Relaxed surfaces of As5Zr4Co2 (P-3m1)

Miller indices refer to the conventional cell with roughly a = 4.0 Å, c = 15.3 Å. A slab's termination, or an adsorbate's site, needn't be the most stable one. Unless it was free, the lattice is the bulk crystal's, which may come from another functional.

A (0001) slab (5 As, 2 Co and 4 Zr atoms, net moment 0.6 μB), relaxed in r2SCAN:
11
Lattice="3.9615 0 0 -1.9808 3.4308 0 0 0 27.7713" pbc="T T F"
As 0 0 7.615
Zr 1.981 1.144 8.844
Co 0 0 10.281
As 0 2.287 10.708
Zr 1.981 1.144 12.321
As 0 0 13.886
Zr 0 2.287 15.451
As 1.981 1.144 17.063
Co 0 0 17.49
Zr 0 2.287 18.927
As 0 0 20.156

A (11-22) slab (30 As, 12 Co and 24 Zr atoms, net moment 2.8 μB), relaxed in r2SCAN:
66
Lattice="6.8616 0 0 0 15.6776 0 0 0 27.8096" pbc="T T F"
As 6.827 9.34 7.333
As 2.509 11.755 8.15
Zr 4.453 9.821 8.295
Co 0.104 11.447 8.294
Zr 4.914 13.109 8.783
As 0 15.02 8.959
As 3.375 7.792 9.46
Zr 2.305 0.485 9.767
Co 6.785 1.719 9.846
As 4.442 2.224 9.845
Zr 1.24 9.352 9.794
As 5.754 11.02 10.313
Co 3.463 11.659 10.375
Zr 1.119 12.823 10.409
As 0.05 5.103 10.629
Zr 2.304 3.745 10.658
As 3.496 14.044 10.93
As 6.859 7.443 11.265
Zr 5.675 15.634 11.452
Zr 4.546 8.866 11.633
Co 3.398 1.369 11.819
As 1.09 1.729 11.924
As 2.28 10.55 12.079
Zr 5.693 3.302 12.206
Co 0.036 11.099 12.29
Zr 4.516 12.219 12.694
As 3.452 4.695 12.8
As 0.041 13.51 12.841
Zr 2.233 15.151 13.235
As 3.453 7.047 13.272
Zr 1.143 8.418 13.533
Co 6.85 0.882 13.727
As 4.558 1.178 13.814
As 5.734 9.995 13.995
Co 3.443 10.291 14.083
Zr 2.287 2.755 14.277
As 6.84 4.126 14.538
Zr 1.198 11.699 14.575
As 6.84 6.478 15.01
As 3.39 13.341 14.968
Zr 5.776 14.631 15.115
Co 3.395 0.074 15.52
Zr 4.6 7.871 15.604
As 1.151 0.623 15.731
As 2.341 9.444 15.886
Co 0.033 9.804 15.99
Zr 5.746 2.307 16.177
Zr 4.617 11.216 16.358
As 3.434 3.73 16.544
As 6.797 12.807 16.879
As 3.38 6.07 17.18
Zr 1.127 7.428 17.152
Zr 2.312 14.027 17.4
Co 6.829 15.192 17.435
As 4.538 0.153 17.496
Zr 2.191 1.821 18.015
As 5.85 8.949 17.965
Co 3.507 9.454 17.964
Zr 1.126 10.688 18.043
As 0.055 3.381 18.35
As 3.431 11.83 18.85
Zr 5.379 13.741 19.026
Zr 5.839 1.352 19.515
Co 3.326 15.404 19.516
As 0.922 15.096 19.66
As 3.465 1.833 20.477
